Relaxed structures from a DFT study of an O vacancy holding one H in amorphous In-Ga-Zn oxide (In:Ga:Zn = 3:2:1)

They can include metastable forms and reference structures, such as a clean host or a free molecule. Learned potentials proposed many of the starting structures, and made any amorphous part.

A periodic cell (Ga24In36O102Zn12), relaxed in r2SCAN:
174
Lattice="13.0773 0 0 0 13.0773 0 0 0 13.0773" pbc="T T T"
In 1.747 0.606 0.062
In 1.228 3.951 0.282
O 5.456 6.762 0.419
In 10.616 9.332 0.506
O 0.925 10.428 0.575
Ga 11.944 1.294 0.738
O 2.971 5.128 0.795
In 8.799 12.815 0.811
In 9.028 5.088 0.886
O 12.606 8.202 0.901
O 3.284 8.952 1.007
O 2.964 12.299 1.134
O 2.162 2.286 1.236
O 7.894 11.027 1.303
O 4.982 1.428 1.436
Zn 7.756 8.404 1.422
O 0.183 0.212 1.539
In 6.829 2.494 1.548
Ga 1.338 8.794 1.55
O 5.387 4.034 1.809
O 0.301 4.637 2.033
O 11.025 10.823 2.036
O 7.93 6.548 2.081
O 11.515 2.397 2.194
O 8.584 3.498 2.211
O 10.53 5.739 2.193
In 12.454 6.487 2.171
O 6.181 9.228 2.282
In 12.991 11.335 2.255
Zn 4.468 12.79 2.257
In 6.006 5.919 2.43
O 1.459 7.107 2.367
O 9.617 8.592 2.384
Ga 2.804 5.849 2.503
O 9.265 0.575 2.617
In 3.711 2.834 2.56
Ga 4.412 8.735 2.552
Ga 9.789 2.292 2.849
Zn 1.513 0.692 3.016
O 4.288 6.954 3.047
Ga 12.798 3.367 3.148
O 0.892 9.686 3.138
Ga 6.981 10.793 3.075
O 6.154 12.447 3.084
Ga 10.126 10.016 3.462
O 3.395 0.824 3.55
O 3.291 4.542 3.744
In 9.428 6.837 3.685
O 6.738 2.177 3.782
O 1.147 2.415 3.764
O 3.767 9.66 4.01
O 8.69 11.006 3.98
O 0.689 12.239 4.072
O 11.96 7.054 4.183
Zn 9.433 12.825 4.343
O 6.466 5.238 4.378
Ga 6.475 0.512 4.521
Zn 12.928 8.719 4.539
O 9.589 2.451 4.644
Zn 2.096 10.607 4.565
In 7.853 3.734 4.769
O 12.361 3.782 4.883
O 11.269 9.736 4.858
O 6.357 10.414 4.922
O 9.491 5.297 5.173
In 4.649 5.752 5.326
O 8.741 8.178 5.294
Ga 3.598 0.464 5.364
Ga 4.948 9.403 5.447
O 10.979 12.991 5.453
Ga 1.124 2.64 5.582
O 5.666 7.696 5.636
Ga 12.824 12.691 5.569
O 7.941 13.054 5.626
In 11.657 5.598 5.668
O 2.829 6.605 5.835
O 5.297 0.376 5.872
O 1.105 9.438 5.879
O 2.821 11.934 5.883
In 11.098 2.185 5.984
Zn 7.81 10.971 6.003
O 2.759 1.9 6.091
O 13.022 1.351 6.205
Ga 7.29 7.943 6.453
In 10.328 8.885 6.548
Zn 2.497 8.209 6.741
O 7.933 3.375 6.897
Zn 1.985 5.458 7.045
O 3.945 9.533 7.041
O 4.82 4.702 7.135
O 9.446 10.741 7.11
O 12.722 11.727 7.135
O 1.255 3.628 7.179
O 0.064 5.96 7.16
O 10.78 6.92 7.217
O 11.05 3.862 7.284
In 7.94 1.144 7.368
In 9.289 5.167 7.422
Ga 0.508 10.102 7.526
Ga 3.446 11.367 7.52
O 7.804 6.593 7.622
O 7.124 9.432 7.608
O 10.081 1.263 7.672
In 10.751 12.321 7.669
Zn 6.151 3.506 7.868
O 11.957 9.188 7.982
In 2.524 2.169 8.128
O 6.145 1.605 8.237
Zn 12.785 4.226 8.186
Ga 12.548 7.366 8.23
O 1.266 8.369 8.331
O 3.39 0.227 8.524
O 5.053 11.414 8.469
O 1.917 10.933 8.606
O 8.049 12.65 8.836
Ga 5.255 0.148 8.898
O 2.378 5.792 8.908
In 4.391 5.341 9.119
O 5.384 7.331 9.086
In 5.463 9.423 9.098
In 8.455 10.589 9.073
In 10.331 2.621 9.292
O 3.84 3.16 9.331
Ga 7.015 6.549 9.278
O 1.053 1.393 9.494
O 6.516 4.739 9.508
O 9.702 4.72 9.482
O 10.665 11.576 9.625
O 9.625 8.966 9.773
O 12.25 3.505 9.927
O 12.476 6.651 9.934
Zn 11.37 9.77 9.896
In 1.984 12.672 10.041
In 2.102 9.177 10.097
O 8.458 2.411 10.166
O 6.993 9.962 10.45
O 11.212 1.037 10.459
O 5.797 0.177 10.653
In 7.797 0.603 10.732
Ga 12.867 1.848 10.765
In 1.756 5.586 10.818
O 7.994 6.637 10.82
O 0.009 9.482 10.788
O 4.106 9.172 10.928
Ga 3.441 2.649 11.034
In 8.085 4.33 10.989
In 11.328 5.189 10.951
O 3.985 5.671 11.23
Ga 9.085 8.024 11.236
O 2.161 10.973 11.315
O 1.905 3.576 11.398
Ga 10.695 12.467 11.353
O 3.128 0.817 11.536
O 1.896 7.606 11.625
O 0.384 12.791 11.636
O 8.771 12.099 11.732
In 12.821 7.643 11.904
O 4.927 2.817 12.045
Ga 0.219 10.943 12.011
O 10.699 7.639 12.131
O 9.913 4.486 12.216
O 0.048 5.498 12.223
O 11.385 10.871 12.22
In 3.991 7.533 12.268
In 7.165 10.663 12.379
In 5.185 0.696 12.56
O 13.005 2.225 12.617
O 8.514 8.98 12.765
O 7.243 4.347 12.918
In 5.059 4.722 12.853
In 3.483 10.75 12.886
O 5.363 11.587 12.925
O 10.612 0.381 13.053
O 7.36 1.083 13.058

A periodic cell (Ga24In36O102Zn12), relaxed in r2SCAN:
174
Lattice="13.0773 0 0 0 13.0773 0 0 0 13.0773" pbc="T T T"
O 10.532 0.364 0.026
In 1.658 0.603 0.049
In 1.135 3.946 0.252
O 5.398 6.75 0.359
In 10.558 9.359 0.545
O 0.87 10.458 0.551
Ga 11.864 1.269 0.802
O 2.921 5.06 0.786
In 8.723 12.824 0.845
In 9.012 5.131 0.861
O 12.565 8.223 0.899
O 3.225 8.978 0.991
O 2.899 12.325 1.089
O 2.067 2.28 1.243
O 7.75 11.091 1.336
O 4.96 1.47 1.399
In 6.823 2.556 1.526
Zn 7.712 8.442 1.462
Ga 1.279 8.805 1.534
O 0.121 0.205 1.58
O 5.352 4.065 1.731
O 0.269 4.632 2.036
O 10.501 5.792 2.127
O 7.897 6.57 2.077
O 10.975 10.857 2.069
O 11.472 2.377 2.25
O 8.577 3.557 2.221
In 12.428 6.493 2.166
Zn 4.407 12.813 2.187
O 1.427 7.108 2.347
O 6.117 9.251 2.303
In 12.96 11.33 2.285
In 5.974 5.937 2.395
O 9.548 8.649 2.418
In 3.664 2.882 2.476
Ga 2.766 5.844 2.466
Ga 4.351 8.735 2.533
O 9.137 0.618 2.632
Ga 9.742 2.312 2.865
Zn 1.399 0.789 3.009
O 4.246 6.947 2.99
O 0.825 9.663 3.145
Ga 6.876 10.827 3.119
Ga 12.755 3.391 3.181
O 5.983 12.463 3.211
O 3.306 0.857 3.454
Ga 10.07 10.069 3.507
O 6.707 2.253 3.725
O 3.277 4.549 3.725
In 9.485 6.861 3.692
O 1.076 2.459 3.889
O 3.712 9.589 4.023
O 8.605 11.047 4
O 0.685 12.255 4.1
O 11.821 7.055 4.153
O 6.392 5.204 4.349
Zn 9.298 12.91 4.382
Ga 6.381 0.645 4.523
Zn 12.863 8.665 4.612
Zn 2.059 10.562 4.555
O 9.475 2.356 4.663
In 7.867 3.794 4.732
O 12.114 3.819 4.813
O 11.212 9.743 4.897
O 6.274 10.399 4.972
Ga 3.459 0.424 5.217
O 9.426 5.32 5.162
In 4.621 5.651 5.324
O 8.716 8.166 5.348
O 10.879 12.906 5.442
Ga 4.889 9.321 5.461
Ga 12.723 12.69 5.536
O 5.646 7.628 5.626
O 7.761 0.014 5.659
Ga 1.056 2.592 5.735
O 5.114 0.874 5.83
In 11.706 5.597 5.763
O 2.996 11.843 5.792
O 1.081 9.452 5.883
In 11.022 2.275 5.989
O 2.953 6.536 6.031
Zn 7.765 10.956 5.975
O 2.632 1.768 6.149
O 12.871 1.335 6.201
Ga 7.256 7.867 6.465
In 10.279 8.894 6.596
O 0.169 6.627 6.701
Zn 2.421 8.177 6.772
O 7.975 3.349 6.861
Zn 1.722 5.502 7.02
O 0.982 3.778 7.097
O 4.823 4.331 7.138
O 3.912 9.487 7.059
O 9.331 10.765 7.126
O 12.698 11.743 7.129
O 10.941 3.89 7.291
O 10.732 6.918 7.292
In 7.907 1.206 7.387
In 9.33 5.244 7.43
In 4.128 2.195 7.48
Ga 0.501 10.137 7.526
Ga 3.523 11.378 7.502
O 7.637 6.425 7.614
In 10.727 12.296 7.625
O 10.019 1.216 7.668
O 7.111 9.279 7.69
Zn 6.531 3.733 8.026
O 11.916 9.236 7.993
Ga 12.547 7.411 8.209
O 6.039 1.707 8.277
O 1.257 8.483 8.39
O 5.147 11.283 8.421
O 3.67 0.21 8.474
O 1.951 11.039 8.545
O 7.638 12.687 8.829
Zn 1.063 3.087 8.858
O 2.25 5.801 8.877
Ga 5.584 12.998 8.967
In 4.241 5.289 9.059
O 5.261 7.248 9.065
In 5.405 9.326 9.089
In 8.353 10.608 9.082
In 10.408 2.7 9.164
O 3.317 3.163 9.17
Ga 6.928 6.564 9.318
O 9.705 4.779 9.507
O 0.86 1.325 9.578
O 6.398 4.764 9.633
O 10.452 11.575 9.589
O 9.545 8.975 9.764
O 12.504 6.673 9.911
Zn 11.283 9.794 9.882
In 2.099 12.796 9.87
O 8.423 2.482 9.98
O 12.283 3.34 9.996
In 2.043 9.289 10.13
O 10.962 0.993 10.498
O 6.91 9.952 10.465
O 5.863 0.185 10.743
In 1.668 5.686 10.814
O 7.929 6.676 10.83
O 13.016 9.553 10.782
In 7.832 0.769 10.855
Ga 12.661 1.611 10.904
Ga 3.292 2.651 10.929
In 11.415 5.088 10.868
In 8.15 4.377 10.99
O 4.043 9.225 10.957
O 3.887 5.693 11.184
O 1.801 3.633 11.346
Ga 9.011 8.079 11.257
O 2.083 11.127 11.266
Ga 10.556 12.429 11.374
O 3.05 0.851 11.51
O 1.825 7.685 11.647
O 8.662 12.129 11.737
O 0.22 12.861 11.711
O 4.825 2.853 11.88
In 12.725 7.694 11.887
Ga 0.136 11.01 12.001
O 9.941 4.544 12.203
O 13.075 5.548 12.235
O 10.627 7.745 12.154
O 11.29 10.878 12.209
In 3.92 7.552 12.257
In 7.056 10.7 12.385
In 5.092 0.76 12.534
O 12.899 2.227 12.686
In 5.024 4.727 12.767
O 8.425 9.038 12.788
In 3.397 10.774 12.845
O 7.23 4.335 12.881
O 5.27 11.637 12.947
O 7.346 1.157 13.046

A periodic cell (Ga24HIn36O101Zn12, charge +1), relaxed in r2SCAN:
174
Lattice="13.0773 0 0 0 13.0773 0 0 0 13.0773" pbc="T T T"
In 1.669 0.656 0.09
In 1.139 3.943 0.303
O 5.425 6.756 0.358
In 10.548 9.382 0.551
O 0.904 10.475 0.566
O 2.902 5.138 0.727
Ga 11.847 1.282 0.808
In 8.744 12.826 0.831
In 9.025 5.129 0.868
O 12.577 8.23 0.907
O 3.232 8.972 1.031
O 2.854 12.38 1.194
O 2.08 2.311 1.307
O 7.738 11.113 1.33
O 4.96 1.473 1.424
In 6.824 2.56 1.54
Zn 7.713 8.439 1.468
O 0.109 0.206 1.559
Ga 1.276 8.793 1.556
O 5.34 4.075 1.727
O 0.291 4.639 2.08
O 10.504 5.792 2.137
O 7.901 6.569 2.088
O 10.975 10.867 2.073
O 11.478 2.408 2.234
O 8.569 3.564 2.239
In 12.427 6.496 2.18
Zn 4.416 12.829 2.235
O 6.122 9.255 2.315
In 12.962 11.334 2.295
Ga 2.77 5.851 2.444
In 5.982 5.934 2.413
O 1.424 7.111 2.389
O 9.547 8.656 2.426
In 3.699 2.874 2.544
O 9.181 0.625 2.607
Ga 4.364 8.734 2.574
Ga 9.752 2.328 2.867
Zn 1.409 0.78 3.025
O 4.25 6.941 3.002
Ga 6.881 10.832 3.123
Ga 12.764 3.387 3.211
O 0.821 9.666 3.16
O 5.988 12.465 3.239
O 3.319 0.878 3.501
Ga 10.071 10.074 3.515
O 6.68 2.253 3.743
O 3.267 4.572 3.734
In 9.478 6.859 3.701
O 1.047 2.423 3.942
O 8.607 11.059 3.996
O 3.711 9.577 4.061
O 0.684 12.257 4.104
O 11.81 7.059 4.163
O 6.385 5.186 4.363
Zn 9.291 12.933 4.371
Ga 6.376 0.645 4.554
Zn 12.853 8.668 4.624
Zn 2.056 10.553 4.574
O 9.46 2.329 4.664
In 7.864 3.779 4.752
O 12.056 3.811 4.81
O 11.206 9.744 4.912
O 6.281 10.402 4.986
O 9.415 5.311 5.176
Ga 3.458 0.4 5.252
In 4.631 5.648 5.341
O 8.712 8.152 5.362
O 10.873 12.887 5.434
Ga 4.903 9.33 5.495
Ga 12.715 12.671 5.544
O 5.65 7.626 5.62
O 7.767 0.017 5.671
Ga 1.048 2.535 5.792
In 11.685 5.592 5.758
O 2.974 11.828 5.828
O 5.113 0.85 5.874
O 1.082 9.435 5.906
In 11.011 2.253 5.989
Zn 7.78 10.966 5.963
O 2.623 1.724 6.2
O 12.85 1.3 6.259
O 3.078 6.504 6.306
Ga 7.255 7.837 6.482
In 10.273 8.877 6.606
O 0.157 6.631 6.693
Zn 2.423 8.196 6.791
O 7.956 3.326 6.882
Zn 1.674 5.484 6.972
O 0.949 3.765 7.095
O 3.911 9.489 7.089
O 9.316 10.743 7.138
O 12.69 11.724 7.138
O 4.804 4.286 7.171
O 10.934 3.86 7.304
O 10.73 6.897 7.306
In 7.895 1.191 7.413
In 9.33 5.222 7.448
In 4.125 2.155 7.514
Ga 0.49 10.12 7.548
Ga 3.5 11.379 7.544
O 7.628 6.383 7.622
In 10.71 12.276 7.612
O 10.009 1.194 7.669
O 7.104 9.231 7.723
O 11.915 9.217 8.004
Zn 6.521 3.716 8.059
Ga 12.537 7.39 8.226
O 6.023 1.676 8.331
O 1.261 8.438 8.418
O 5.153 11.28 8.407
O 3.617 0.178 8.547
O 1.917 11.031 8.593
O 7.636 12.673 8.854
Zn 1.189 3.557 9
In 4.169 5.307 8.999
O 2.047 5.492 8.983
O 5.235 7.191 8.994
Ga 5.582 12.965 9.002
In 10.45 2.677 9.149
In 5.392 9.296 9.075
In 8.332 10.59 9.092
O 3.269 3.091 9.198
Ga 6.899 6.521 9.323
O 9.758 4.739 9.525
O 10.454 11.573 9.591
H 0.916 1.31 9.663
O 6.398 4.728 9.669
O 9.543 8.982 9.782
O 12.451 6.696 9.941
Zn 11.283 9.789 9.88
O 8.473 2.454 10.005
O 12.421 3.315 9.96
In 2.083 12.771 9.961
In 2.052 9.274 10.144
O 11.086 0.983 10.43
O 6.886 9.949 10.479
O 5.856 0.131 10.783
O 7.934 6.664 10.816
O 13.017 9.561 10.79
In 7.813 0.761 10.864
Ga 12.737 1.633 10.893
In 11.445 5.068 10.874
O 4.062 9.143 10.851
Ga 3.346 2.653 10.972
In 8.179 4.36 10.993
In 1.753 5.711 11.002
O 3.922 5.715 11.153
Ga 8.993 8.082 11.267
O 2.135 11.071 11.319
Ga 10.559 12.44 11.342
O 1.824 3.598 11.387
O 3.048 0.861 11.542
O 0.37 12.872 11.565
O 1.835 7.715 11.716
O 8.674 12.128 11.738
O 4.873 2.849 11.906
In 12.706 7.703 11.894
Ga 0.165 11.011 12.004
O 9.973 4.53 12.214
O 10.615 7.779 12.179
O 11.34 10.949 12.241
O -0.001 5.539 12.268
In 3.97 7.591 12.265
In 7.023 10.707 12.394
In 5.115 0.741 12.573
O 12.946 2.191 12.687
In 5.07 4.743 12.755
O 8.407 9.048 12.795
O 7.255 4.335 12.888
O 10.524 0.429 13.039
In 3.324 10.808 12.993
O 5.222 11.623 13.002
O 7.337 1.152 13.058

A periodic cell (Ga24HIn36O101Zn12, charge +1), relaxed in HSE06:
174
Lattice="13.0773 0 0 0 13.0773 0 0 0 13.0773" pbc="T T T"
In 1.666 0.645 0.096
In 1.125 3.933 0.31
O 5.392 6.755 0.35
In 10.557 9.384 0.549
O 0.892 10.478 0.571
Ga 11.849 1.276 0.817
O 2.899 5.065 0.773
In 8.736 12.857 0.823
In 9.024 5.127 0.868
O 12.594 8.211 0.895
O 3.23 8.99 1.019
O 2.865 12.382 1.183
O 2.05 2.295 1.315
O 7.729 11.153 1.313
O 4.95 1.486 1.427
Zn 7.708 8.422 1.465
O 0.109 0.197 1.559
In 6.822 2.55 1.562
Ga 1.278 8.791 1.552
O 5.366 4.073 1.72
O 0.233 4.63 2.056
O 10.487 5.834 2.122
O 7.88 6.555 2.102
O 11.005 10.826 2.076
O 8.586 3.54 2.19
In 12.422 6.5 2.177
O 11.482 2.392 2.251
O 6.121 9.278 2.286
In 12.973 11.333 2.299
Zn 4.394 12.864 2.262
Ga 2.783 5.861 2.446
In 5.976 5.914 2.439
O 1.427 7.102 2.372
O 9.536 8.652 2.421
In 3.677 2.905 2.495
Ga 4.372 8.74 2.549
O 9.202 0.617 2.605
Ga 9.751 2.322 2.866
Zn 1.385 0.808 3.038
O 4.264 6.952 2.973
Ga 6.88 10.842 3.108
Ga 12.746 3.4 3.225
O 0.832 9.669 3.154
O 5.971 12.463 3.254
O 3.296 0.907 3.508
Ga 10.067 10.062 3.507
O 6.737 2.243 3.74
O 3.294 4.576 3.719
In 9.469 6.86 3.696
O 1.032 2.451 3.962
O 3.727 9.569 4.047
O 8.61 11.06 3.976
O 0.662 12.266 4.106
O 11.82 7.058 4.153
O 6.362 5.151 4.38
Zn 9.293 12.932 4.369
Ga 6.375 0.651 4.552
Zn 12.852 8.683 4.611
Zn 2.074 10.541 4.583
O 9.472 2.345 4.661
In 7.867 3.777 4.779
O 12.033 3.837 4.815
O 11.189 9.725 4.907
O 6.299 10.372 4.969
O 9.402 5.318 5.172
Ga 3.455 0.412 5.252
In 4.631 5.634 5.372
O 8.715 8.145 5.368
Ga 4.913 9.315 5.48
Ga 12.695 12.67 5.546
O 10.858 12.864 5.452
O 5.655 7.611 5.63
O 7.76 0.017 5.668
In 11.68 5.617 5.746
O 5.105 0.885 5.849
Ga 1.049 2.526 5.809
O 2.995 11.833 5.823
O 1.078 9.439 5.909
Zn 7.792 10.969 5.937
In 11.001 2.273 5.997
O 12.823 1.308 6.233
O 2.61 1.699 6.233
O 3.05 6.5 6.257
Ga 7.26 7.83 6.486
In 10.269 8.881 6.603
O 0.141 6.612 6.718
Zn 2.427 8.195 6.793
O 7.953 3.309 6.885
Zn 1.669 5.489 7
O 0.972 3.752 7.107
O 3.917 9.488 7.066
O 9.309 10.737 7.141
O 12.678 11.725 7.14
O 4.79 4.283 7.197
O 10.919 3.851 7.316
O 10.723 6.904 7.289
In 7.894 1.177 7.407
In 4.113 2.143 7.533
In 9.345 5.226 7.454
Ga 0.486 10.123 7.548
Ga 3.498 11.366 7.542
O 7.646 6.374 7.618
In 10.701 12.272 7.612
O 10.002 1.189 7.674
O 7.104 9.209 7.741
O 11.91 9.218 8.002
Zn 6.515 3.695 8.063
Ga 12.525 7.399 8.229
O 6.022 1.66 8.305
O 1.256 8.448 8.419
O 5.136 11.269 8.422
O 3.621 0.17 8.564
O 1.917 11.036 8.592
O 7.623 12.672 8.852
Zn 1.202 3.541 9.008
In 4.19 5.293 9.029
O 2.074 5.48 9.004
O 5.247 7.178 9.001
Ga 5.582 12.954 9.005
In 5.403 9.289 9.078
In 8.326 10.589 9.088
In 10.447 2.666 9.155
O 3.286 3.078 9.222
Ga 6.913 6.516 9.312
O 9.769 4.728 9.521
O 10.442 11.583 9.584
H 0.939 1.311 9.683
O 6.419 4.726 9.666
O 9.534 9.004 9.792
O 12.417 6.709 9.94
Zn 11.279 9.803 9.886
O 8.497 2.459 10.045
O 12.415 3.304 9.964
In 2.106 12.755 9.98
In 2.043 9.269 10.144
O 11.1 0.976 10.433
O 6.881 9.98 10.479
O 5.847 0.199 10.772
O 7.952 6.679 10.795
O 4.054 9.111 10.803
O 13.021 9.558 10.803
In 7.801 0.776 10.862
Ga 12.743 1.626 10.9
In 11.46 5.058 10.857
Ga 3.344 2.647 10.994
In 8.204 4.381 10.99
In 1.776 5.695 11.016
O 3.933 5.7 11.167
Ga 8.998 8.095 11.269
O 2.154 11.053 11.323
Ga 10.551 12.446 11.341
O 1.825 3.594 11.403
O 3.049 0.857 11.561
O 0.395 12.861 11.569
O 1.847 7.698 11.7
O 8.666 12.163 11.736
O 4.858 2.853 11.937
In 12.712 7.692 11.885
Ga 0.163 11.009 12.01
O 9.983 4.593 12.207
O 0.013 5.536 12.239
In 3.988 7.594 12.224
O 10.629 7.83 12.173
O 11.337 10.958 12.23
In 7.038 10.718 12.393
In 5.118 0.743 12.583
O 12.942 2.179 12.69
In 5.101 4.746 12.755
O 8.401 9.053 12.797
O 7.27 4.374 12.863
O 5.222 11.624 12.945
O 10.525 0.429 13.048
In 3.331 10.82 12.998
O 7.324 1.167 13.072

A periodic cell (Ga24In36O102Zn12), relaxed in HSE06:
174
Lattice="13.0773 0 0 0 13.0773 0 0 0 13.0773" pbc="T T T"
O 10.525 0.361 0.03
In 1.661 0.554 0.054
In 1.096 3.907 0.264
O 5.349 6.743 0.36
In 10.567 9.361 0.542
O 0.846 10.459 0.56
Ga 11.864 1.254 0.807
In 8.715 12.851 0.839
O 2.929 4.854 0.935
In 9.009 5.127 0.856
O 12.58 8.203 0.887
O 3.226 8.998 0.97
O 2.928 12.306 1.065
O 1.997 2.22 1.261
O 7.745 11.127 1.318
O 4.927 1.498 1.397
Zn 7.71 8.431 1.458
Ga 1.282 8.805 1.521
O 0.112 0.184 1.578
In 6.817 2.512 1.59
O 5.42 4.07 1.712
O 0.194 4.618 2.008
O 10.479 5.832 2.112
O 7.877 6.562 2.087
O 11.001 10.818 2.072
O 8.589 3.528 2.167
In 12.419 6.494 2.157
Zn 4.371 12.863 2.223
O 11.472 2.348 2.267
O 1.437 7.087 2.301
O 6.115 9.277 2.269
In 12.968 11.325 2.299
In 3.622 2.982 2.352
In 5.971 5.924 2.43
O 9.538 8.645 2.413
Ga 2.781 5.853 2.499
Ga 4.356 8.748 2.503
O 9.134 0.618 2.63
Ga 9.739 2.308 2.864
Zn 1.378 0.837 3.001
O 4.258 6.964 2.962
O 0.838 9.656 3.137
Ga 6.873 10.843 3.099
Ga 12.724 3.401 3.195
O 5.972 12.474 3.214
O 3.275 0.882 3.462
Ga 10.063 10.058 3.499
O 6.761 2.241 3.746
O 3.323 4.561 3.745
In 9.474 6.86 3.686
O 1.053 2.497 3.912
O 3.724 9.581 4.006
O 8.606 11.049 3.979
O 11.838 7.05 4.14
O 0.666 12.262 4.099
O 6.378 5.175 4.372
Zn 9.293 12.912 4.38
Ga 6.372 0.644 4.533
Zn 12.862 8.68 4.597
Zn 2.075 10.556 4.563
O 9.483 2.37 4.659
In 7.87 3.794 4.768
O 12.067 3.849 4.809
O 11.195 9.722 4.89
O 6.285 10.379 4.949
Ga 3.446 0.437 5.212
O 9.409 5.332 5.161
In 4.619 5.624 5.358
O 8.72 8.162 5.351
Ga 4.899 9.307 5.441
Ga 12.705 12.691 5.532
O 10.864 12.884 5.451
O 5.651 7.614 5.626
O 7.753 0.011 5.661
O 5.099 0.894 5.816
Ga 1.061 2.578 5.752
In 11.705 5.621 5.754
O 3.01 11.849 5.789
O 1.08 9.451 5.885
Zn 7.774 10.953 5.947
In 11.011 2.296 5.992
O 2.963 6.521 6.059
O 12.843 1.343 6.176
O 2.618 1.742 6.19
Ga 7.259 7.861 6.463
In 10.278 8.896 6.593
O 0.16 6.608 6.726
Zn 2.427 8.178 6.775
O 7.977 3.338 6.872
O 3.92 9.489 7.032
O 0.992 3.763 7.107
Zn 1.718 5.5 7.058
O 9.328 10.756 7.123
O 12.687 11.743 7.124
O 4.815 4.319 7.166
O 10.927 3.885 7.297
O 10.731 6.924 7.273
In 7.909 1.193 7.383
In 9.343 5.252 7.432
In 4.122 2.181 7.5
Ga 0.502 10.142 7.523
Ga 3.523 11.365 7.496
O 7.649 6.421 7.611
In 10.719 12.29 7.616
O 10.014 1.211 7.667
O 7.109 9.263 7.697
Zn 6.528 3.712 8.039
O 11.916 9.236 7.99
Ga 12.544 7.421 8.215
O 6.044 1.694 8.253
O 1.257 8.494 8.396
O 5.128 11.273 8.443
O 3.682 0.204 8.485
O 1.952 11.046 8.541
O 7.626 12.685 8.827
Zn 1.062 3.061 8.863
O 2.269 5.787 8.912
Ga 5.59 12.988 8.97
In 4.253 5.278 9.08
O 5.266 7.249 9.091
In 5.422 9.325 9.092
In 8.352 10.609 9.071
In 10.409 2.689 9.162
O 3.332 3.151 9.196
Ga 6.935 6.565 9.306
O 9.728 4.773 9.495
O 0.875 1.305 9.604
O 6.408 4.771 9.632
O 10.437 11.584 9.576
O 9.541 8.996 9.766
O 12.476 6.687 9.912
Zn 11.281 9.81 9.885
In 2.127 12.793 9.874
O 8.448 2.492 10.013
O 12.28 3.32 9.988
In 2.03 9.296 10.134
O 10.971 0.984 10.494
O 6.915 9.976 10.459
O 5.855 0.263 10.73
In 11.443 5.071 10.848
In 1.698 5.673 10.84
O 7.953 6.697 10.799
O 13.018 9.554 10.797
In 7.817 0.795 10.859
Ga 12.662 1.594 10.912
O 4.036 9.224 10.93
Ga 3.292 2.649 10.956
In 8.194 4.411 10.972
O 3.897 5.678 11.213
Ga 9.02 8.097 11.254
O 2.092 11.128 11.267
O 1.808 3.633 11.379
Ga 10.541 12.434 11.369
O 3.052 0.85 11.527
O 1.839 7.677 11.637
O 8.649 12.167 11.731
O 0.224 12.856 11.737
O 4.815 2.859 11.913
In 12.73 7.685 11.877
Ga 0.124 11.009 12.013
O 10.642 7.801 12.148
O 9.965 4.614 12.193
O 0.018 5.546 12.213
In 3.948 7.566 12.208
O 11.277 10.885 12.194
In 7.079 10.712 12.376
In 5.096 0.763 12.544
O 12.86 2.231 12.681
In 5.108 4.73 12.749
O 7.265 4.401 12.827
O 8.419 9.043 12.786
In 3.428 10.776 12.822
O 5.285 11.641 12.871
O 7.327 1.172 13.071
